Relaxed structures: Al0.125Ga0.875As0.5625Sb0.4375/In0.4375Al0.1875Ga0.375As on InP(001)

Each layer is strained to the substrate's lattice, and an alloy is one quasirandom cell.

A superlattice of the two layers (Al9As39Ga27In12Sb9), relaxed in r2SCAN:
96
Lattice="8.3226 0 0 0 8.3226 0 0 0 34.8706" pbc="T T T"
Al 0.094 0.025 0.749
Ga 4.076 0.05 0.77
Ga 4.159 4.129 0.871
Ga 0.004 4.155 0.855
As 2.069 0.011 2.198
Sb 6.25 0.016 2.242
As 2.07 4.155 2.221
As 6.256 4.16 2.259
Ga 2.018 2.084 3.566
Ga 2.078 6.241 3.589
Ga 6.333 2.176 3.705
Al 6.24 6.152 3.73
As 0.049 6.229 5.029
As 4.107 6.225 5.039
As 0.065 2.097 5.061
Sb 4.123 2.097 5.116
Ga 0.106 4.174 6.433
Ga 0.089 8.314 6.413
Ga 4.043 4.287 6.546
Ga 4.06 8.198 6.522
As 2.042 4.202 7.942
As 2.042 8.288 7.934
Sb 6.269 8.282 7.948
Sb 6.266 4.204 7.954
Ga 2.074 2.097 9.264
Ga 1.99 6.231 9.369
Ga 6.233 2.078 9.457
Ga 6.36 6.246 9.57
Sb 0.054 2.094 10.924
Sb 4.096 2.087 10.948
As 0.073 6.227 10.921
Sb 4.118 6.243 10.941
Ga 0.033 4.271 12.419
Al 0.124 8.198 12.361
Ga 4.137 4.175 12.535
Ga 4.031 8.318 12.515
As 6.283 4.221 13.832
As 2.043 4.202 13.875
As 2.012 8.273 13.925
Sb 6.288 8.28 13.87
Ga 1.949 2.103 15.193
Ga 6.378 2.199 15.226
Al 6.253 6.126 15.412
Ga 2.054 6.207 15.353
Sb 4.153 2.101 16.585
As 0.011 2.181 16.704
As 4.143 6.212 16.71
As 0.007 6.128 16.787
In 8.319 0.025 18.23
Ga 0.021 4.121 18.23
In 4.162 8.283 18.306
In 4.131 4.19 18.353
As 6.373 4.071 19.721
As 6.262 0.074 19.846
As 1.938 4.067 19.776
As 2.058 0.086 19.851
Al 6.277 2.11 21.212
Al 2.039 2.102 21.254
In 2.015 6.214 21.282
In 6.304 6.196 21.266
As 4.179 2.189 22.546
As 8.297 2.078 22.669
As 4.165 6.138 22.753
As 8.315 6.247 22.91
In 4.185 0.056 24.121
Ga 4.179 4.108 24.107
Ga 8.307 4.104 24.136
Ga 8.301 0.059 24.154
As 2.086 4.049 25.448
As 6.242 4.139 25.528
As 6.345 0.007 25.638
As 1.979 0.106 25.558
Al 2.049 2.114 26.943
Ga 6.277 2.108 26.947
In 2.05 6.203 26.956
Ga 6.283 6.201 26.962
As 4.162 2.079 28.215
As -0.001 2.189 28.346
As 4.265 6.248 28.363
As 8.228 6.135 28.486
In 4.183 0.063 29.872
In 8.305 0.051 29.885
In 4.191 4.105 29.855
Ga 8.288 4.107 29.892
As 1.994 4.054 31.298
As 2.088 0.104 31.437
As 6.324 4.041 31.384
As 6.239 0.123 31.477
Al 2.064 2.13 32.833
In 2.079 6.191 32.811
Al 6.26 2.106 32.901
In 6.243 6.22 32.852
As 4.139 2.13 34.235
As 0.024 2.114 34.266
As 0.017 6.225 34.392
As 4.145 6.217 34.405
